Relaxed point defects in SnGeO4 (P21/c)

Each is one defect in a periodic cell, named by the atoms that it adds and removes. Nearby atoms may have rearranged, and its site needn't be the most stable one. Unless it was free, the lattice is the bulk crystal's, which may come from another functional.

One interstitial Ge atom (Ge17O64Sn16, charge +4), loosely relaxed in r2SCAN:
97
Lattice="6.0774 0 9.061 -6.1034 0 9.0749 6.0904 -9.2393 -0.007" pbc="T T T"
O 2.929 -3.314 1.431
Sn 4.54 -6.905 2.189
Ge 1.512 -2.312 2.291
O 2.939 -6.115 3.137
O 0.085 -1.321 3.141
O 2.946 -1.517 3.184
O 4.699 -8.348 3.629
O 4.706 -3.855 3.635
O 1.401 -3.628 3.698
O 7.524 -8.301 3.755
Sn 3.042 -9.171 4.51
Ge 0.009 -4.627 4.525
Sn 3.018 -4.63 4.515
Sn 3.069 -0.059 4.587
Ge -0.038 -0.014 4.566
Ge 6.013 -4.577 4.745
O 4.648 -5.632 5.379
O 1.407 -5.447 5.438
O -1.454 -0.965 5.367
O 1.394 -0.81 5.435
O 3.143 -7.739 5.887
O 3.152 -3.124 5.879
O 5.978 -7.931 5.971
O -0.141 -3.319 5.982
O 5.981 -3.263 5.999
Sn 1.498 -6.997 6.766
Ge 4.567 -6.964 6.789
Sn 7.594 -6.942 6.833
Sn 1.506 -2.296 6.753
Ge 4.538 -2.276 6.795
Ge -1.54 -2.241 6.782
O 3.12 -5.979 7.583
O -2.961 -1.292 7.645
O 3.124 -1.309 7.615
O -0.111 -6.178 7.686
O 5.949 -6.115 7.708
O -0.113 -1.505 7.709
O 5.958 -1.498 7.698
O 1.635 -3.766 8.142
O 7.693 -3.792 8.146
O 1.598 -8.433 8.204
O 7.706 -8.429 8.151
O 10.554 -8.272 8.22
O 4.405 -8.245 8.219
O -1.708 -3.556 8.208
O 4.453 -3.608 8.205
Ge 3.089 -4.667 8.833
Sn -0.097 -4.553 8.804
Sn 6.031 -9.179 8.998
Ge 9.138 -9.225 9.019
Sn 6.083 -4.608 9.071
Ge 9.092 -4.611 9.06
Sn 6.061 -0.065 9.075
Ge -3.066 -0.047 9.06
O 1.584 -5.576 9.805
O 1.577 -0.936 9.832
O 7.701 -5.612 9.887
O -1.6 -5.382 9.928
O 4.391 -5.382 9.951
O -4.479 -0.978 9.964
O -1.62 -0.859 9.956
O 4.402 -0.889 9.956
O 9.016 -7.918 10.446
O 0.062 -7.803 10.436
O 6.154 -7.721 10.4
O 6.161 -3.124 10.448
O 2.956 -7.93 10.503
O 2.759 -3.362 10.63
O 0.231 -3.311 10.556
Sn 4.556 -6.883 11.328
Ge 7.587 -6.927 11.294
Ge 1.498 -4.618 11.33
Sn -1.56 -2.357 11.332
Ge 1.497 -1.944 11.283
Ge 1.501 -7.294 11.379
Sn 4.562 -2.333 11.397
O 0.235 -5.87 12.038
O 2.764 -5.929 12.103
O 6.17 -5.923 12.152
O 2.938 -1.432 12.224
O 0.042 -1.309 12.157
O 4.617 -8.38 12.704
O 7.475 -8.26 12.696
O 4.595 -3.858 12.731
O 1.414 -3.662 12.855
Ge 6.063 -9.193 13.599
Sn 3.094 -4.688 13.859
O -1.409 -0.995 14.441
O 4.706 -5.684 14.45
O 1.364 -5.473 14.519
O 1.4 -0.805 14.455
O 5.957 -7.949 15.016
O 3.11 -7.734 14.953
O 3.108 -3.06 14.973
Ge 4.537 -6.998 15.878
Sn 1.497 -2.244 15.892
O 3.138 -5.918 16.676
